Relaxed structures from a DFT study of Si3Ge (P-4m2) with Sn on 0.694% of the Si sites (2.5×10²⁰ cm⁻³); ordered alloy, periodic array of neutral dopants, site beside 2 Si and 2 Ge, at the undoped r2SCAN lattice

They can include metastable forms, forms that only their symmetry keeps from distorting, and reference structures, such as a clean host or a free molecule. Many lattices were held, and may come from another functional.

A doped cell (48 Ge, 143 Si and 1 Sn atoms), relaxed in r2SCAN on the undoped crystal's lattice:
192
Lattice="15.5421 0 0 0 15.5421 0 0 0 16.4779" pbc="T T T"
Ge 3.884 3.888 0.001
Ge 11.658 3.888 0.001
Ge 3.886 7.771 0.001
Ge 7.771 7.77 0
Ge 11.656 7.771 0.001
Ge 3.886 11.657 0.001
Ge 7.771 11.657 0
Ge 11.656 11.657 0.001
Ge 3.884 15.539 0.001
Ge 11.658 15.539 0.001
Sn 0 1.943 1.401
Si 3.927 1.943 1.403
Si 7.771 1.943 1.403
Si 11.616 1.943 1.403
Si 3.887 5.829 1.402
Si 7.771 5.827 1.402
Si 11.655 5.829 1.402
Si 0 5.86 1.4
Si 0 9.714 1.402
Si 3.884 9.714 1.402
Si 7.771 9.714 1.402
Si 11.658 9.714 1.402
Si 0 13.567 1.4
Si 3.887 13.598 1.402
Si 7.771 13.601 1.402
Si 11.655 13.598 1.402
Si 5.848 1.943 2.749
Si 9.694 1.943 2.749
Si 1.947 5.827 2.745
Si 5.828 5.828 2.745
Si 9.714 5.828 2.745
Si 13.595 5.827 2.745
Si 1.942 9.714 2.747
Si 5.827 9.714 2.745
Si 9.715 9.714 2.745
Si 13.6 9.714 2.747
Si 1.947 13.6 2.745
Si 5.828 13.599 2.745
Si 9.714 13.599 2.745
Si 13.595 13.6 2.745
Si 2.086 1.943 2.846
Si 13.457 1.943 2.846
Si 1.97 3.905 4.124
Si 5.83 3.889 4.092
Si 9.712 3.889 4.092
Si 13.572 3.905 4.124
Si 1.945 7.769 4.09
Si 5.827 7.771 4.088
Si 9.715 7.771 4.088
Si 13.597 7.769 4.09
Si 1.945 11.658 4.09
Si 5.827 11.657 4.088
Si 9.715 11.657 4.088
Si 13.597 11.658 4.09
Si 1.97 15.522 4.124
Si 5.83 15.539 4.092
Si 9.712 15.539 4.092
Si 13.572 15.522 4.124
Ge 0 0.004 5.493
Ge 0 3.882 5.493
Ge 3.904 3.902 5.522
Ge 7.771 3.89 5.495
Ge 11.638 3.902 5.522
Ge 0 7.77 5.49
Ge 3.888 7.77 5.495
Ge 7.771 7.769 5.486
Ge 11.655 7.77 5.495
Ge 0 11.658 5.49
Ge 3.888 11.657 5.495
Ge 7.771 11.658 5.486
Ge 11.655 11.657 5.495
Ge 3.904 15.526 5.522
Ge 7.771 15.538 5.495
Ge 11.638 15.526 5.522
Si 0 1.943 6.9
Si 3.89 1.943 6.904
Si 7.771 1.943 6.891
Si 11.652 1.943 6.904
Si 0 5.828 6.895
Si 3.897 5.841 6.915
Si 7.771 5.833 6.897
Si 11.645 5.841 6.915
Si 0 9.714 6.892
Si 3.888 9.714 6.894
Si 7.771 9.714 6.882
Si 11.655 9.714 6.894
Si 0 13.599 6.895
Si 3.897 13.587 6.915
Si 7.771 13.595 6.897
Si 11.645 13.587 6.915
Si 1.944 1.943 8.242
Si 5.835 1.943 8.242
Si 9.707 1.943 8.242
Si 13.598 1.943 8.242
Si 1.943 5.831 8.241
Si 13.599 5.831 8.241
Si 1.942 9.714 8.235
Si 5.836 9.714 8.23
Si 9.706 9.714 8.23
Si 13.6 9.714 8.235
Si 1.943 13.597 8.241
Si 13.599 13.597 8.241
Si 5.837 5.836 8.251
Si 9.705 5.836 8.251
Si 5.837 13.591 8.251
Si 9.705 13.591 8.251
Si 5.834 -0.001 9.584
Si 9.709 -0.001 9.584
Si 1.944 3.887 9.583
Si 5.834 3.886 9.584
Si 9.709 3.886 9.584
Si 13.598 3.887 9.583
Si 1.941 7.774 9.582
Si 5.84 7.781 9.583
Si 9.702 7.781 9.583
Si 13.601 7.774 9.582
Si 5.84 11.646 9.583
Si 9.702 11.646 9.583
Si 1.941 11.654 9.582
Si 13.601 11.654 9.582
Si 1.944 15.54 9.583
Si 13.598 15.54 9.583
Ge 7.771 -0.001 10.993
Ge 0 3.887 10.984
Ge 3.889 3.887 10.981
Ge 7.771 3.886 10.993
Ge 11.653 3.887 10.981
Ge 0 7.776 10.987
Ge 3.892 7.778 10.972
Ge 7.771 7.778 10.997
Ge 11.65 7.778 10.972
Ge 3.892 11.649 10.972
Ge 11.65 11.649 10.972
Ge 0 11.652 10.987
Ge 7.771 11.65 10.997
Ge 0 15.54 10.984
Ge 3.889 15.54 10.981
Ge 11.653 15.54 10.981
Si 0 1.943 12.382
Si 3.889 1.943 12.383
Si 7.771 1.943 12.392
Si 11.653 1.943 12.383
Si 0 5.831 12.383
Si 3.895 5.84 12.369
Si 7.771 5.831 12.393
Si 11.647 5.84 12.369
Si 0 9.714 12.394
Si 3.888 9.714 12.383
Si 7.771 9.714 12.401
Si 11.654 9.714 12.383
Si 0 13.597 12.383
Si 3.895 13.588 12.369
Si 7.771 13.597 12.393
Si 11.647 13.588 12.369
Si 1.944 1.943 13.723
Si 5.828 1.943 13.733
Si 9.715 1.943 13.733
Si 13.599 1.943 13.723
Si 1.959 5.845 13.707
Si 5.826 5.831 13.729
Si 9.716 5.831 13.729
Si 13.583 5.845 13.707
Si 1.947 9.714 13.729
Si 5.825 9.714 13.735
Si 9.717 9.714 13.735
Si 13.595 9.714 13.729
Si 1.959 13.582 13.707
Si 5.826 13.597 13.729
Si 9.716 13.597 13.729
Si 13.583 13.582 13.707
Si 1.965 3.907 15.04
Si 13.577 3.907 15.04
Si 1.965 15.52 15.04
Si 13.577 15.52 15.04
Si 5.826 3.888 15.074
Si 9.716 3.888 15.074
Si 1.946 7.774 15.074
Si 5.827 7.771 15.076
Si 9.715 7.771 15.076
Si 13.596 7.774 15.074
Si 1.946 11.654 15.074
Si 5.827 11.657 15.076
Si 9.715 11.657 15.076
Si 13.596 11.654 15.074
Si 5.826 15.54 15.074
Si 9.716 15.54 15.074
Ge 0 4.02 16.373
Ge 0 15.407 16.373
Ge 7.771 0.001 16.476
Ge 7.771 3.885 16.476
Ge 0 7.788 16.476
Ge 0 11.639 16.476

A doped cell (48 Ge, 143 Si and 1 Sn atoms), relaxed in r2SCAN on the undoped crystal's lattice:
192
Lattice="15.5421 0 0 0 15.5421 0 0 0 16.4779" pbc="T T T"
Ge 7.773 3.888 -0.001
Ge 11.654 3.888 -0.001
Ge 3.887 7.77 -0.001
Ge 7.771 7.771 0.001
Ge 11.657 7.771 0.001
Ge 15.54 7.77 -0.001
Ge 3.887 11.657 -0.001
Ge 7.771 11.657 0.001
Ge 11.657 11.657 0.001
Ge 15.54 11.657 -0.001
Ge 7.773 15.539 -0.001
Ge 11.654 15.539 -0.001
Si 4.026 1.943 1.301
Si 15.401 1.943 1.301
Si 7.791 1.943 1.4
Si 11.636 1.943 1.4
Si 3.889 5.829 1.404
Si 7.772 5.829 1.403
Si 11.656 5.829 1.403
Si 15.538 5.829 1.404
Si 0.001 9.714 1.401
Si 3.885 9.714 1.401
Si 7.77 9.714 1.403
Si 11.657 9.714 1.403
Si 3.889 13.599 1.404
Si 7.772 13.599 1.403
Si 11.656 13.599 1.403
Si 15.538 13.599 1.404
Sn 1.943 1.943 2.746
Si 5.867 1.943 2.745
Si 9.714 1.943 2.746
Si 13.56 1.943 2.745
Si 5.83 5.83 2.746
Si 9.714 5.827 2.746
Si 13.597 5.83 2.746
Si 1.943 5.867 2.748
Si 1.943 9.714 2.747
Si 5.827 9.714 2.746
Si 9.714 9.714 2.746
Si 13.601 9.714 2.746
Si 1.943 13.56 2.748
Si 5.83 13.597 2.746
Si 9.714 13.601 2.746
Si 13.597 13.597 2.746
Si 9.714 0.001 4.092
Si 5.829 3.889 4.088
Si 9.714 3.885 4.092
Si 13.599 3.889 4.088
Si 1.943 7.791 4.092
Si 5.829 7.772 4.089
Si 9.714 7.77 4.089
Si 13.599 7.772 4.089
Si 1.943 11.636 4.092
Si 5.829 11.656 4.089
Si 9.714 11.657 4.089
Si 13.599 11.656 4.089
Si 5.829 15.538 4.088
Si 13.599 15.538 4.088
Si 1.943 4.026 4.191
Si 1.943 15.401 4.191
Ge 3.909 3.91 5.528
Ge 7.77 3.887 5.494
Ge 11.657 3.887 5.494
Ge 15.519 3.91 5.528
Ge 3.888 7.773 5.494
Ge 7.771 7.771 5.491
Ge 11.657 7.771 5.491
Ge 15.539 7.773 5.494
Ge 3.888 11.654 5.494
Ge 7.771 11.657 5.491
Ge 11.657 11.657 5.491
Ge 15.539 11.654 5.494
Ge 3.909 15.518 5.528
Ge 7.77 15.54 5.494
Ge 11.657 15.54 5.494
Ge 15.519 15.518 5.528
Si 0.001 1.943 6.902
Si 3.885 1.943 6.902
Si 7.771 1.943 6.894
Si 11.657 1.943 6.894
Si 3.901 5.846 6.922
Si 7.77 5.831 6.898
Si 11.658 5.831 6.898
Si 15.527 5.846 6.922
Si 3.889 9.714 6.898
Si 7.769 9.714 6.891
Si 11.658 9.714 6.891
Si 15.538 9.714 6.898
Si 3.901 13.581 6.922
Si 7.77 13.597 6.898
Si 11.658 13.597 6.898
Si 15.527 13.581 6.922
Si 1.943 1.943 8.245
Si 5.831 1.943 8.242
Si 9.714 1.943 8.237
Si 13.597 1.943 8.242
Si 1.943 5.832 8.247
Si 9.714 5.831 8.236
Si 1.943 9.714 8.236
Si 5.832 9.714 8.242
Si 9.714 9.714 8.227
Si 13.596 9.714 8.242
Si 1.943 13.595 8.247
Si 9.714 13.597 8.236
Si 5.838 5.84 8.257
Si 13.589 5.84 8.257
Si 5.838 13.587 8.257
Si 13.589 13.587 8.257
Si 9.714 -0.001 9.578
Si 1.943 3.887 9.586
Si 5.832 3.887 9.585
Si 9.714 3.886 9.578
Si 13.596 3.887 9.585
Si 1.943 7.777 9.585
Si 5.836 7.779 9.594
Si 9.714 7.778 9.573
Si 13.591 7.779 9.594
Si 5.836 11.649 9.594
Si 9.714 11.649 9.573
Si 13.591 11.649 9.594
Si 1.943 11.651 9.585
Si 1.943 15.54 9.586
Si 5.832 15.54 9.585
Si 13.596 15.54 9.585
Ge 7.775 0 10.985
Ge 11.652 0 10.985
Ge 3.888 3.888 10.985
Ge 7.775 3.886 10.985
Ge 11.652 3.886 10.985
Ge 15.54 3.888 10.985
Ge 0 7.775 10.986
Ge 3.886 7.775 10.986
Ge 7.782 7.782 10.985
Ge 11.645 7.782 10.985
Ge 7.782 11.645 10.985
Ge 11.645 11.645 10.985
Ge 0 11.652 10.986
Ge 3.886 11.652 10.986
Ge 3.888 15.54 10.985
Ge 15.54 15.54 10.985
Si 3.887 1.943 12.384
Si 7.777 1.943 12.386
Si 11.651 1.943 12.386
Si 15.54 1.943 12.384
Si 3.887 5.832 12.386
Si 7.779 5.836 12.376
Si 11.649 5.836 12.376
Si 15.54 5.832 12.386
Si -0.001 9.714 12.392
Si 3.886 9.714 12.392
Si 7.778 9.714 12.397
Si 11.649 9.714 12.397
Si 3.887 13.596 12.386
Si 7.779 13.591 12.376
Si 11.649 13.591 12.376
Si 15.54 13.596 12.386
Si 1.943 1.943 13.725
Si 5.832 1.943 13.723
Si 9.714 1.943 13.735
Si 13.595 1.943 13.723
Si 1.943 5.831 13.729
Si 5.84 5.838 13.714
Si 9.714 5.832 13.729
Si 13.587 5.838 13.714
Si 1.943 9.714 13.734
Si 5.831 9.714 13.734
Si 9.714 9.714 13.744
Si 13.597 9.714 13.734
Si 1.943 13.597 13.729
Si 5.84 13.589 13.714
Si 9.714 13.596 13.729
Si 13.587 13.589 13.714
Si 5.846 3.901 15.049
Si 13.581 3.901 15.049
Si 5.846 15.527 15.049
Si 13.581 15.527 15.049
Si 1.943 0.001 15.069
Si 1.943 3.885 15.069
Si 9.714 3.889 15.073
Si 1.943 7.771 15.076
Si 5.831 7.77 15.073
Si 9.714 7.769 15.079
Si 13.597 7.77 15.073
Si 1.943 11.657 15.076
Si 5.831 11.658 15.073
Si 9.714 11.658 15.079
Si 13.597 11.658 15.073
Si 9.714 15.538 15.073
Ge 3.91 3.909 16.443
Ge 15.518 3.909 16.443
Ge 3.91 15.519 16.443
Ge 15.518 15.519 16.443
